Relaxed structures from a DFT study of gaseous WI2; name: tungsten diiodide

They can include metastable forms and fragments. An ion may have rearranged or come apart. Learned potentials proposed many of the starting structures.

The neutral form of WI2 (2 I and 1 W atoms, quintet), relaxed in ωB97X-D3(BJ):
3
pbc="F F F"
W -0.132 0.357 0.466
I 2.343 -0.35 0.545
I -2.211 -0.007 -1.011

The cation of WI2 (2 I and 1 W atoms, charge +1, quartet), relaxed in ωB97X-D3(BJ):
3
pbc="F F F"
W 0.416 0.057 -0.366
I 0.563 -2.172 0.724
I -0.979 2.115 -0.359

The anion of WI2 (2 I and 1 W atoms, charge -1, sextet), relaxed in ωB97X-D3(BJ):
3
pbc="F F F"
W -0.001 0.005 0.004
I 2.571 -0.285 0.77
I -2.57 0.28 -0.775
